Relaxed surfaces of La2O2Te (I4/mmm)

Miller indices refer to the conventional cell with roughly a = 4.1 Å, c = 13.2 Å. A slab's termination, or an adsorbate's site, needn't be the most stable one. Unless it was free, the lattice is the bulk crystal's, which may come from another functional.

A (103) slab (14 La, 14 O and 7 Te atoms), relaxed in r2SCAN with the first 13 atoms held:
35
Lattice="4.1311 0 0 -2.0656 9.038 0 0 0 35.1872" pbc="T T F"
La 0 3.481 14.518
Te 2.066 0.541 14.586
La 2.066 6.638 14.654
O 2.066 4.352 15.338
O 0 2.936 16.842
La 0 0.649 17.526
Te 0 6.746 17.594
La 2.066 3.806 17.662
O 2.066 1.519 18.345
O 0 0.103 19.849
La 2.066 6.855 20.533
Te 0 3.914 20.601
La 2.066 0.974 20.669
O 2.066 2.33 7.915
La 2.066 0.055 8.61
La 0 3.194 8.616
Te 2.066 6.265 8.598
O 0 0.954 9.338
O 0 8.634 10.877
Te 2.066 3.368 11.544
La 0 6.304 11.487
La 0 0.435 11.705
O 2.066 7.196 12.35
O 0 5.756 13.834
O 0 7.737 21.353
O 2.066 6.297 22.837
La 2.066 4.02 23.483
Te 0 1.087 23.644
La 0 7.189 23.7
O 0 4.859 24.311
O 2.066 3.5 25.85
La 2.066 1.261 26.571
La 0 4.4 26.577
Te 2.066 7.228 26.589
O 0 2.125 27.272
